Relaxed structures from a DFT study of these cases:
- a 2-atom Cu cluster on β-Si3N4(0001) with 6.0 Si-H and 6.0 NH per nm²
- a single Cu adatom on β-Si3N4(0001) with 6.0 Si-H and 6.0 NH per nm²
- a 3-atom Cu cluster on β-Si3N4(0001) with 6.0 Si-H and 6.0 NH per nm²
- a 4-atom Cu cluster on β-Si3N4(0001) with 6.0 Si-H and 6.0 NH per nm²
- a 5-atom Cu cluster on β-Si3N4(0001) with 6.0 Si-H and 6.0 NH per nm²
- a 6-atom Cu cluster on β-Si3N4(0001) with 6.0 Si-H and 6.0 NH per nm²

They can include metastable forms and reference structures, such as a clean host or a free molecule. Learned potentials proposed many of the starting structures, and made any amorphous part.

A slab (CuH36N60Si45, net moment 1 μB), relaxed in PBEsol with the first 60 atoms held:
142
Lattice="13.1581 0 0 -6.5791 11.3953 0 0 0 26.7" pbc="T T F"
H 10.907 0.976 2
H 6.859 1.36 2
H 1.971 1.461 2
H 4.328 4.775 2
H 0.28 5.159 2
H 8.55 5.26 2
H -2.251 8.573 2
H 6.859 8.957 2
H 1.971 9.058 2
H 4.547 1.866 2.36
H -0.658 2.726 2.36
H 9.269 3.005 2.36
H -2.032 5.664 2.36
H 5.922 6.525 2.36
H 2.69 6.803 2.36
H 4.547 9.463 2.36
H -0.657 10.323 2.36
H -3.889 10.601 2.36
N 8.772 0 3.197
Si 10.487 0.212 3.197
Si 7.731 1.379 3.197
Si 1.52 2.207 3.197
N -0.204 2.392 3.197
N 4.609 2.426 3.197
N 8.752 2.779 3.197
N 2.193 3.798 3.197
Si 3.908 4.011 3.197
Si 1.152 5.177 3.197
Si 8.099 6.006 3.197
N -1.97 6.225 3.197
N 6.376 6.19 3.197
N 2.173 6.577 3.197
N -4.386 7.597 3.197
Si -2.672 7.809 3.197
Si 7.731 8.975 3.197
Si 1.52 9.804 3.197
N -0.204 9.989 3.197
N 4.609 10.023 3.197
N -4.406 10.375 3.197
N 4.386 0 4.649
N 10.985 1.02 4.649
N 1.97 1.372 4.649
N 6.782 1.406 4.649
Si 5.059 1.591 4.649
Si -1.152 2.42 4.649
Si 9.251 3.586 4.649
N -2.193 3.798 4.649
N 4.406 4.818 4.649
N 0.203 5.205 4.649
N 8.549 5.171 4.649
Si -1.52 5.39 4.649
Si 5.427 6.218 4.649
Si 2.672 7.384 4.649
N 4.386 7.597 4.649
N -2.173 8.617 4.649
N 1.97 8.969 4.649
N 6.782 9.003 4.649
Si 5.059 9.188 4.649
Si -1.152 10.017 4.649
Si -3.908 11.183 4.649
Si 10.492 0.208 6.105
Si 7.735 1.382 6.102
Si 1.513 2.208 6.1
N -0.216 2.394 6.11
N 4.616 2.42 6.11
N 8.761 2.787 6.109
N 2.19 3.799 6.118
Si 3.906 4.009 6.102
Si 1.15 5.178 6.099
Si 8.095 6.008 6.102
N -1.966 6.214 6.107
N 6.366 6.187 6.105
N 2.181 6.583 6.112
N -4.387 7.6 6.12
Si -2.671 7.805 6.101
Si 7.733 8.982 6.104
Si 1.513 9.804 6.102
N -0.215 9.992 6.108
N 4.612 10.012 6.107
N -4.398 10.387 6.109
N 2.195 11.393 6.129
N 1.994 1.391 7.541
N 6.787 1.387 7.545
N 4.366 4.845 7.547
N 0.197 5.174 7.539
N 8.57 5.19 7.544
N -2.187 8.623 7.542
N 6.786 8.991 7.545
N 10.977 1.018 7.553
Si 5.068 1.596 7.579
Si -1.15 2.411 7.585
Si 9.238 3.595 7.582
Si -1.522 5.393 7.58
Si 5.439 6.213 7.581
Si 2.675 7.397 7.57
N 1.97 8.976 7.555
Si 5.07 9.197 7.582
Si -1.154 10.011 7.577
Si -3.916 11.188 7.582
N 4.386 0.002 7.695
N 10.961 3.796 7.704
N 4.389 7.597 7.664
Si 10.487 0.253 9.036
Si 7.688 1.354 9.029
Si 1.587 2.201 9.019
N -0.125 2.384 8.972
N 4.604 2.5 8.972
N 8.69 2.748 8.977
Si 3.918 4.076 9.037
Si 1.096 5.122 9.02
Si 8.145 5.994 9.029
N 6.44 6.173 8.972
N -1.97 6.299 8.976
N 2.095 6.586 9.041
Si -2.686 7.868 9.025
Si 7.683 8.942 9.037
Si 1.57 9.816 9.025
N -0.143 9.971 8.972
N 4.575 10.065 8.981
N -4.461 10.337 8.974
N 8.776 0.016 9.198
N 2.209 3.818 9.169
N -4.385 7.601 9.187
H 1.585 7.303 9.585
H 4.641 1.966 9.842
H -0.603 2.624 9.842
H 9.2 2.992 9.828
H -2.089 5.719 9.808
H 5.937 6.49 9.829
H 4.468 9.453 9.802
H -0.609 10.297 9.82
H -3.957 10.583 9.827
H 10.977 1.06 10.193
H 2.038 1.399 10.192
H 6.749 1.366 10.19
H 0.174 5.19 10.186
H 8.611 5.172 10.186
H -2.195 8.672 10.183
H 2.006 8.975 10.189
H 6.748 8.964 10.195
H 4.445 4.864 10.277
Cu 3.679 6.404 10.317

A clean slab (H36N60Si45), relaxed in rev-vdW-DF2 with the first 60 atoms held:
141
Lattice="13.1581 0 0 -6.5791 11.3953 0 0 0 26.7" pbc="T T F"
H 10.907 0.977 2
H 6.859 1.361 2
H 1.971 1.461 2
H 4.328 4.775 2
H 0.28 5.159 2
H 8.55 5.26 2
H -2.251 8.573 2
H 6.859 8.957 2
H 1.971 9.058 2
H 4.547 1.866 2.36
H -0.657 2.726 2.36
H 9.269 3.005 2.36
H -2.032 5.664 2.36
H 5.922 6.525 2.36
H 2.69 6.803 2.36
H 4.547 9.463 2.36
H -0.657 10.323 2.36
H -3.889 10.602 2.36
N 8.772 0 3.197
Si 10.487 0.212 3.197
Si 7.731 1.379 3.197
Si 1.52 2.207 3.197
N -0.204 2.392 3.197
N 4.609 2.426 3.197
N 8.752 2.779 3.197
N 2.193 3.798 3.197
Si 3.908 4.011 3.197
Si 1.152 5.177 3.197
Si 8.099 6.006 3.197
N -1.97 6.225 3.197
N 6.376 6.191 3.197
N 2.173 6.577 3.197
N -4.386 7.597 3.197
Si -2.672 7.809 3.197
Si 7.731 8.975 3.197
Si 1.52 9.804 3.197
N -0.204 9.989 3.197
N 4.609 10.023 3.197
N -4.406 10.376 3.197
N 4.386 0 4.649
N 10.985 1.02 4.649
N 1.97 1.372 4.649
N 6.782 1.406 4.649
Si 5.059 1.591 4.649
Si -1.152 2.42 4.649
Si 9.251 3.586 4.649
N -2.193 3.798 4.649
N 4.406 4.818 4.649
N 0.203 5.205 4.649
N 8.549 5.171 4.649
Si -1.52 5.389 4.649
Si 5.427 6.218 4.649
Si 2.672 7.384 4.649
N 4.386 7.597 4.649
N -2.173 8.617 4.649
N 1.97 8.969 4.649
N 6.782 9.003 4.649
Si 5.059 9.188 4.649
Si -1.152 10.017 4.649
Si -3.908 11.183 4.649
N 8.772 0 6.127
Si 10.491 0.207 6.108
Si 7.734 1.385 6.108
Si 1.513 2.207 6.108
N -0.218 2.393 6.114
N 4.616 2.413 6.114
N 8.761 2.791 6.114
N 2.193 3.798 6.127
Si 3.912 4.005 6.108
Si 1.154 5.184 6.108
Si 8.092 6.005 6.108
N -1.963 6.211 6.114
N 6.361 6.191 6.114
N 2.182 6.59 6.114
N -4.386 7.597 6.127
Si -2.667 7.804 6.108
Si 7.734 8.982 6.108
Si 1.513 9.803 6.108
N -0.218 9.99 6.114
N 4.616 10.01 6.114
N -4.397 10.388 6.114
N 10.966 1.021 7.559
N 1.98 1.388 7.559
N 6.791 1.39 7.559
Si 5.071 1.596 7.59
Si -1.153 2.407 7.59
Si 9.24 3.594 7.59
N 4.387 4.819 7.559
N 0.212 5.188 7.559
N 8.559 5.187 7.559
Si -1.508 5.395 7.59
Si 5.426 6.205 7.59
Si 2.661 7.392 7.59
N -2.192 8.617 7.559
N 1.98 8.985 7.559
N 6.791 8.987 7.559
Si 5.071 9.193 7.59
Si -1.153 10.004 7.59
Si -3.918 11.191 7.59
N 4.386 0 7.706
N -2.193 3.798 7.706
N 4.386 7.597 7.706
Si 10.48 0.263 9.048
Si 7.691 1.348 9.048
Si 1.567 2.188 9.048
N -0.146 2.364 8.992
N 4.605 2.49 8.992
N 8.699 2.743 8.992
Si 3.901 4.061 9.048
Si 1.112 5.146 9.048
Si 8.146 5.987 9.048
N 6.433 6.162 8.992
N -1.974 6.289 8.992
N 2.12 6.541 8.992
Si -2.678 7.86 9.048
Si 7.691 8.944 9.048
Si 1.567 9.785 9.048
N -0.146 9.961 8.992
N 4.605 10.087 8.992
N -4.459 10.34 8.992
N 8.772 0 9.205
N 2.193 3.798 9.205
N -4.386 7.597 9.205
H 4.55 1.922 9.837
H -0.611 2.696 9.837
H 9.219 2.979 9.837
H -2.029 5.72 9.837
H 5.968 6.494 9.837
H 2.64 6.778 9.837
H 4.55 9.518 9.837
H -0.611 10.293 9.837
H -3.939 10.576 9.837
H 10.957 1.057 10.213
H 2.016 1.378 10.213
H 6.765 1.363 10.213
H 4.378 4.855 10.213
H 0.186 5.162 10.213
H 8.595 5.177 10.213
H -2.202 8.654 10.213
H 2.016 8.975 10.213
H 6.765 8.96 10.213

A slab (CuH36N60Si45, net moment 1 μB), relaxed in rev-vdW-DF2 with the first 60 atoms held:
142
Lattice="13.1581 0 0 -6.5791 11.3953 0 0 0 26.7" pbc="T T F"
H 10.907 0.976 2
H 6.859 1.36 2
H 1.971 1.461 2
H 4.328 4.775 2
H 0.28 5.159 2
H 8.55 5.26 2
H -2.251 8.573 2
H 6.859 8.957 2
H 1.971 9.058 2
H 4.547 1.866 2.36
H -0.658 2.726 2.36
H 9.269 3.005 2.36
H -2.032 5.664 2.36
H 5.922 6.525 2.36
H 2.69 6.803 2.36
H 4.547 9.463 2.36
H -0.657 10.323 2.36
H -3.889 10.601 2.36
N 8.772 0 3.197
Si 10.487 0.212 3.197
Si 7.731 1.379 3.197
Si 1.52 2.207 3.197
N -0.204 2.392 3.197
N 4.609 2.426 3.197
N 8.752 2.779 3.197
N 2.193 3.798 3.197
Si 3.908 4.011 3.197
Si 1.152 5.177 3.197
Si 8.099 6.006 3.197
N -1.97 6.225 3.197
N 6.376 6.19 3.197
N 2.173 6.577 3.197
N -4.386 7.597 3.197
Si -2.672 7.809 3.197
Si 7.731 8.975 3.197
Si 1.52 9.804 3.197
N -0.204 9.989 3.197
N 4.609 10.023 3.197
N -4.406 10.375 3.197
N 4.386 0 4.649
N 10.985 1.02 4.649
N 1.97 1.372 4.649
N 6.782 1.406 4.649
Si 5.059 1.591 4.649
Si -1.152 2.42 4.649
Si 9.251 3.586 4.649
N -2.193 3.798 4.649
N 4.406 4.818 4.649
N 0.203 5.205 4.649
N 8.549 5.171 4.649
Si -1.52 5.39 4.649
Si 5.427 6.218 4.649
Si 2.672 7.384 4.649
N 4.386 7.597 4.649
N -2.173 8.617 4.649
N 1.97 8.969 4.649
N 6.782 9.003 4.649
Si 5.059 9.188 4.649
Si -1.152 10.017 4.649
Si -3.908 11.183 4.649
Si 10.495 0.207 6.112
Si 7.735 1.384 6.109
Si 1.512 2.207 6.106
N -0.218 2.393 6.115
N 4.619 2.419 6.116
N 8.761 2.79 6.115
N 2.191 3.799 6.122
Si 3.908 4.009 6.109
Si 1.15 5.181 6.106
Si 8.094 6.007 6.109
N -1.964 6.213 6.113
N 6.362 6.185 6.112
N 2.181 6.587 6.119
N -4.387 7.6 6.124
Si -2.669 7.805 6.108
Si 7.731 8.984 6.111
Si 1.513 9.802 6.11
N -0.217 9.99 6.114
N 4.615 10.01 6.114
N -4.399 10.39 6.115
N 2.195 11.393 6.132
N 10.977 1.014 7.566
N 1.989 1.394 7.555
N 6.794 1.39 7.559
Si 5.074 1.594 7.587
Si -1.152 2.409 7.594
Si 9.236 3.599 7.591
N 4.362 4.839 7.563
N 0.203 5.173 7.552
N 8.563 5.193 7.559
Si -1.516 5.393 7.589
Si 5.434 6.208 7.59
Si 2.67 7.399 7.585
N -2.19 8.617 7.557
N 1.968 8.981 7.572
N 6.79 8.991 7.56
Si 5.071 9.195 7.593
Si -1.156 10.006 7.587
Si -3.919 11.191 7.591
N 4.386 0.001 7.698
N 10.961 3.797 7.707
N 4.387 7.595 7.675
Si 1.58 2.199 9.041
N -0.133 2.381 8.989
N 4.613 2.486 8.989
N 8.692 2.76 8.995
Si 1.102 5.121 9.04
N 6.43 6.166 8.99
N -1.963 6.296 8.993
Si -2.684 7.863 9.048
Si 1.564 9.822 9.048
N -0.149 9.969 8.989
N 4.581 10.063 8.997
N -4.459 10.345 8.991
Si 10.492 0.252 9.057
Si 7.691 1.365 9.052
Si 3.926 4.06 9.056
Si 8.137 5.992 9.052
N 2.08 6.597 9.062
Si 7.685 8.949 9.058
N 8.777 0.021 9.207
N 2.212 3.815 9.179
N -4.387 7.6 9.199
H 1.506 7.294 9.558
H 9.197 3.01 9.845
H -2.057 5.718 9.83
H 5.943 6.501 9.839
H 4.492 9.464 9.827
H -0.619 10.288 9.837
H -3.96 10.598 9.844
H 4.621 1.941 9.851
H -0.609 2.637 9.854
H 10.975 1.05 10.217
H 2.031 1.407 10.215
H 6.764 1.37 10.215
H 4.382 4.886 10.247
H 0.186 5.179 10.205
H 8.599 5.183 10.212
H -2.203 8.66 10.209
H 1.994 9.001 10.217
H 6.763 8.971 10.219
Cu 3.599 6.612 10.533

A slab (Cu2H36N60Si45), relaxed in r2SCAN+rVV10 with the first 60 atoms held:
143
Lattice="13.1581 0 0 -6.5791 11.3953 0 0 0 26.7" pbc="T T F"
H 10.907 0.976 2
H 6.859 1.36 2
H 1.971 1.461 2
H 4.328 4.775 2
H 0.28 5.159 2
H 8.55 5.26 2
H -2.251 8.573 2
H 6.859 8.957 2
H 1.971 9.058 2
H 4.547 1.866 2.36
H -0.658 2.726 2.36
H 9.269 3.005 2.36
H -2.032 5.664 2.36
H 5.922 6.525 2.36
H 2.69 6.803 2.36
H 4.547 9.463 2.36
H -0.657 10.323 2.36
H -3.889 10.601 2.36
N 8.772 0 3.197
Si 10.487 0.212 3.197
Si 7.731 1.379 3.197
Si 1.52 2.207 3.197
N -0.204 2.392 3.197
N 4.609 2.426 3.197
N 8.752 2.779 3.197
N 2.193 3.798 3.197
Si 3.908 4.011 3.197
Si 1.152 5.177 3.197
Si 8.099 6.006 3.197
N -1.97 6.225 3.197
N 6.376 6.19 3.197
N 2.173 6.577 3.197
N -4.386 7.597 3.197
Si -2.672 7.809 3.197
Si 7.731 8.975 3.197
Si 1.52 9.804 3.197
N -0.204 9.989 3.197
N 4.609 10.023 3.197
N -4.406 10.375 3.197
N 4.386 0 4.649
N 10.985 1.02 4.649
N 1.97 1.372 4.649
N 6.782 1.406 4.649
Si 5.059 1.591 4.649
Si -1.152 2.42 4.649
Si 9.251 3.586 4.649
N -2.193 3.798 4.649
N 4.406 4.818 4.649
N 0.203 5.205 4.649
N 8.549 5.171 4.649
Si -1.52 5.39 4.649
Si 5.427 6.218 4.649
Si 2.672 7.384 4.649
N 4.386 7.597 4.649
N -2.173 8.617 4.649
N 1.97 8.969 4.649
N 6.782 9.003 4.649
Si 5.059 9.188 4.649
Si -1.152 10.017 4.649
Si -3.908 11.183 4.649
Si 10.489 0.202 6.092
Si 7.738 1.381 6.095
Si 1.509 2.209 6.098
N -0.219 2.39 6.104
N 4.621 2.418 6.101
N 8.752 2.792 6.106
N 2.191 3.797 6.111
Si 3.907 4 6.095
Si 1.16 5.182 6.094
Si 8.088 6.013 6.095
N -1.964 6.213 6.103
N 6.36 6.191 6.105
N 2.179 6.59 6.103
N -4.386 7.601 6.116
Si -2.67 7.798 6.094
Si 7.737 8.988 6.099
Si 1.516 9.807 6.09
N -0.215 9.988 6.106
N 4.616 10.01 6.105
N -4.397 10.389 6.104
N 2.194 11.394 6.107
N 10.952 1.029 7.53
N 1.981 1.388 7.536
N 6.787 1.357 7.538
N 4.376 4.821 7.534
N 0.211 5.188 7.532
N 8.56 5.193 7.534
N -2.186 8.609 7.544
N 1.999 8.987 7.527
N 6.791 8.997 7.542
Si 5.07 1.599 7.57
Si -1.163 2.408 7.567
Si 9.241 3.607 7.566
Si -1.503 5.387 7.566
Si 5.415 6.197 7.57
Si 2.669 7.393 7.567
Si 5.075 9.188 7.572
Si -1.174 10.002 7.553
Si -3.918 11.197 7.575
N 4.391 0.001 7.655
N 10.962 3.8 7.674
N 4.389 7.595 7.684
N 4.58 10.093 8.949
Si 10.46 0.264 9.001
Si 7.685 1.375 9.019
Si 1.558 2.191 9.019
N -0.151 2.364 8.951
N 4.603 2.486 8.952
N 8.691 2.756 8.953
Si 3.897 4.04 9.012
Si 1.121 5.14 9.008
Si 8.126 5.99 9.011
N 6.424 6.147 8.957
N -1.977 6.289 8.95
N 2.103 6.55 8.955
Si -2.715 7.837 9.011
Si 7.704 8.966 9.019
Si 1.601 9.803 8.998
N -0.168 9.867 9.018
N -4.431 10.335 8.962
N 8.748 0.014 9.135
N 2.191 3.797 9.154
N 8.75 7.594 9.159
H -0.418 8.963 9.428
H 4.525 1.901 9.798
H -0.612 2.653 9.803
H 9.129 3.048 9.816
H -2.008 5.738 9.798
H 5.962 6.443 9.807
H 2.64 6.752 9.789
H 4.618 9.573 9.816
H -3.889 10.574 9.798
H 10.915 1.041 10.173
H 1.998 1.392 10.184
H 6.76 1.356 10.189
H 4.359 4.842 10.168
H 0.199 5.158 10.167
H 8.582 5.194 10.172
H -2.221 8.617 10.172
H 2.004 8.989 10.161
H 6.779 8.98 10.175
Cu -1.092 11.038 10.337
Cu 4.001 0.477 11.751

A slab (Cu2H36N60Si45), relaxed in r2SCAN+rVV10 with the first 60 atoms held:
143
Lattice="13.1581 0 0 -6.5791 11.3953 0 0 0 26.7" pbc="T T F"
H 10.907 0.976 2
H 6.859 1.36 2
H 1.971 1.461 2
H 4.328 4.775 2
H 0.28 5.159 2
H 8.55 5.26 2
H -2.251 8.573 2
H 6.859 8.957 2
H 1.971 9.058 2
H 4.547 1.866 2.36
H -0.658 2.726 2.36
H 9.269 3.005 2.36
H -2.032 5.664 2.36
H 5.922 6.525 2.36
H 2.69 6.803 2.36
H 4.547 9.463 2.36
H -0.657 10.323 2.36
H -3.889 10.601 2.36
N 8.772 0 3.197
Si 10.487 0.212 3.197
Si 7.731 1.379 3.197
Si 1.52 2.207 3.197
N -0.204 2.392 3.197
N 4.609 2.426 3.197
N 8.752 2.779 3.197
N 2.193 3.798 3.197
Si 3.908 4.011 3.197
Si 1.152 5.177 3.197
Si 8.099 6.006 3.197
N -1.97 6.225 3.197
N 6.376 6.19 3.197
N 2.173 6.577 3.197
N -4.386 7.597 3.197
Si -2.672 7.809 3.197
Si 7.731 8.975 3.197
Si 1.52 9.804 3.197
N -0.204 9.989 3.197
N 4.609 10.023 3.197
N -4.406 10.375 3.197
N 4.386 0 4.649
N 10.985 1.02 4.649
N 1.97 1.372 4.649
N 6.782 1.406 4.649
Si 5.059 1.591 4.649
Si -1.152 2.42 4.649
Si 9.251 3.586 4.649
N -2.193 3.798 4.649
N 4.406 4.818 4.649
N 0.203 5.205 4.649
N 8.549 5.171 4.649
Si -1.52 5.39 4.649
Si 5.427 6.218 4.649
Si 2.672 7.384 4.649
N 4.386 7.597 4.649
N -2.173 8.617 4.649
N 1.97 8.969 4.649
N 6.782 9.003 4.649
Si 5.059 9.188 4.649
Si -1.152 10.017 4.649
Si -3.908 11.183 4.649
Si 10.486 0.203 6.095
Si 7.738 1.383 6.094
Si 1.509 2.214 6.095
N -0.218 2.394 6.104
N 4.614 2.413 6.103
N 8.758 2.791 6.102
N 2.194 3.802 6.116
Si 3.91 3.999 6.096
Si 1.159 5.189 6.099
Si 8.094 6.008 6.091
N -1.963 6.211 6.105
N 6.365 6.192 6.107
N 2.183 6.589 6.103
N -4.385 7.595 6.107
Si -2.669 7.798 6.092
Si 7.738 8.978 6.093
Si 1.509 9.806 6.097
N -0.22 9.988 6.104
N 4.62 10.016 6.098
N -4.406 10.388 6.106
N 2.191 11.394 6.109
N 10.955 1.025 7.532
N 1.98 1.393 7.535
N 6.788 1.387 7.532
N 4.397 4.811 7.545
N 0.214 5.197 7.542
N 8.577 5.187 7.527
N -2.206 8.624 7.53
N 1.979 8.985 7.536
N 6.785 8.954 7.533
Si 5.074 1.586 7.566
Si -1.163 2.4 7.569
Si 9.249 3.593 7.566
Si -1.502 5.389 7.572
Si 5.405 6.208 7.555
Si 2.66 7.4 7.573
N 4.389 7.6 7.65
Si 5.067 9.197 7.567
Si -1.163 10.003 7.568
Si -3.921 11.201 7.568
N -2.19 3.797 7.682
N -2.199 11.393 7.677
N 4.598 2.485 8.949
N -1.995 6.292 8.95
N 4.601 10.086 8.946
Si 10.475 0.244 9.009
Si 7.699 1.342 9.007
Si 1.548 2.193 9.011
N -0.154 2.352 8.955
N 8.684 2.749 8.953
Si 3.869 4.036 9.01
Si 1.128 5.167 9.019
Si 8.174 5.998 8.998
N 6.409 6.102 9.021
N 2.152 6.536 8.96
Si -2.695 7.857 9
Si 7.684 8.958 9.01
Si 1.558 9.788 9.018
N -0.151 9.96 8.951
N -4.476 10.347 8.955
N 8.751 7.604 9.132
N 2.175 3.796 9.159
N 2.19 11.394 9.153
H 6.108 5.25 9.501
H 4.563 1.933 9.797
H -0.616 2.646 9.805
H 9.223 2.949 9.787
H -1.958 5.771 9.816
H 2.697 6.776 9.794
H 4.516 9.501 9.795
H -0.61 10.258 9.802
H -4.016 10.618 9.814
H 10.937 1.046 10.164
H 2.002 1.395 10.171
H 6.778 1.361 10.165
H 4.367 4.809 10.172
H 0.205 5.181 10.175
H 8.57 5.185 10.163
H -2.244 8.635 10.171
H 6.745 8.927 10.191
H 2.003 8.989 10.184
Cu 5.601 7.414 10.318
Cu 3.989 8.085 11.701

A slab (Cu2H36N60Si45), relaxed in r2SCAN+rVV10 with the first 60 atoms held:
143
Lattice="13.1581 0 0 -6.5791 11.3953 0 0 0 26.7" pbc="T T F"
H 10.907 0.976 2
H 6.859 1.36 2
H 1.971 1.461 2
H 4.328 4.775 2
H 0.28 5.159 2
H 8.55 5.26 2
H -2.251 8.573 2
H 6.859 8.957 2
H 1.971 9.058 2
H 4.547 1.866 2.36
H -0.658 2.726 2.36
H 9.269 3.005 2.36
H -2.032 5.664 2.36
H 5.922 6.525 2.36
H 2.69 6.803 2.36
H 4.547 9.463 2.36
H -0.657 10.323 2.36
H -3.889 10.601 2.36
N 8.772 0 3.197
Si 10.487 0.212 3.197
Si 7.731 1.379 3.197
Si 1.52 2.207 3.197
N -0.204 2.392 3.197
N 4.609 2.426 3.197
N 8.752 2.779 3.197
N 2.193 3.798 3.197
Si 3.908 4.011 3.197
Si 1.152 5.177 3.197
Si 8.099 6.006 3.197
N -1.97 6.225 3.197
N 6.376 6.19 3.197
N 2.173 6.577 3.197
N -4.386 7.597 3.197
Si -2.672 7.809 3.197
Si 7.731 8.975 3.197
Si 1.52 9.804 3.197
N -0.204 9.989 3.197
N 4.609 10.023 3.197
N -4.406 10.375 3.197
N 4.386 0 4.649
N 10.985 1.02 4.649
N 1.97 1.372 4.649
N 6.782 1.406 4.649
Si 5.059 1.591 4.649
Si -1.152 2.42 4.649
Si 9.251 3.586 4.649
N -2.193 3.798 4.649
N 4.406 4.818 4.649
N 0.203 5.205 4.649
N 8.549 5.171 4.649
Si -1.52 5.39 4.649
Si 5.427 6.218 4.649
Si 2.672 7.384 4.649
N 4.386 7.597 4.649
N -2.173 8.617 4.649
N 1.97 8.969 4.649
N 6.782 9.003 4.649
Si 5.059 9.188 4.649
Si -1.152 10.017 4.649
Si -3.908 11.183 4.649
Si 10.493 0.201 6.099
Si 7.741 1.385 6.095
Si 1.508 2.211 6.092
N -0.219 2.393 6.105
N 4.62 2.42 6.106
N 8.761 2.79 6.104
N 2.191 3.799 6.107
Si 3.906 4.003 6.093
Si 1.155 5.18 6.09
Si 8.091 6.011 6.095
N -1.963 6.214 6.102
N 6.363 6.184 6.098
N 2.18 6.586 6.107
N -4.387 7.6 6.11
Si -2.672 7.801 6.094
Si 7.737 8.984 6.097
Si 1.508 9.808 6.095
N -0.218 9.991 6.103
N 4.614 10.008 6.104
N -4.399 10.39 6.104
N 2.196 11.393 6.117
N 10.973 1.014 7.543
N 1.993 1.397 7.53
N 6.796 1.387 7.535
N 4.36 4.841 7.534
N 0.203 5.172 7.526
N 8.568 5.195 7.532
N -2.193 8.621 7.532
N 1.968 8.981 7.544
N 6.791 8.986 7.536
Si 5.082 1.593 7.568
Si -1.161 2.405 7.572
Si 9.239 3.606 7.569
Si -1.513 5.387 7.566
Si 5.431 6.207 7.567
Si 2.673 7.41 7.554
N 4.386 7.592 7.649
Si 5.077 9.189 7.573
Si -1.163 10.006 7.566
Si -3.914 11.2 7.568
N 4.388 0.006 7.679
N 10.962 3.796 7.682
N -0.132 2.381 8.95
N 6.433 6.165 8.947
N -0.146 9.967 8.95
Si 10.49 0.238 9.019
Si 7.704 1.361 9.011
Si 1.574 2.204 9
N 4.62 2.501 8.955
N 8.692 2.757 8.956
Si 3.918 4.06 9.012
Si 1.108 5.114 8.997
Si 8.132 5.999 9.009
N -1.962 6.298 8.953
N 2.073 6.594 9.019
Si -2.687 7.855 9.007
Si 7.697 8.95 9.018
Si 1.562 9.825 9.011
N 4.583 10.061 8.961
N -4.458 10.345 8.952
N 2.211 3.813 9.134
N 8.779 0.018 9.159
N -4.386 7.6 9.153
H 1.471 7.277 9.485
H 4.627 1.967 9.814
H -0.602 2.609 9.816
H 9.179 3.009 9.805
H -2.059 5.732 9.786
H 5.97 6.532 9.794
H 4.519 9.47 9.795
H -0.605 10.275 9.797
H -3.971 10.594 9.803
H 10.965 1.03 10.175
H 2.022 1.423 10.172
H 6.786 1.367 10.171
H 4.356 4.89 10.19
H 0.205 5.178 10.162
H 8.594 5.199 10.165
H -2.211 8.643 10.165
H 1.986 9.008 10.172
H 6.784 8.965 10.184
Cu 3.596 6.67 10.324
Cu 5.013 7.69 11.708
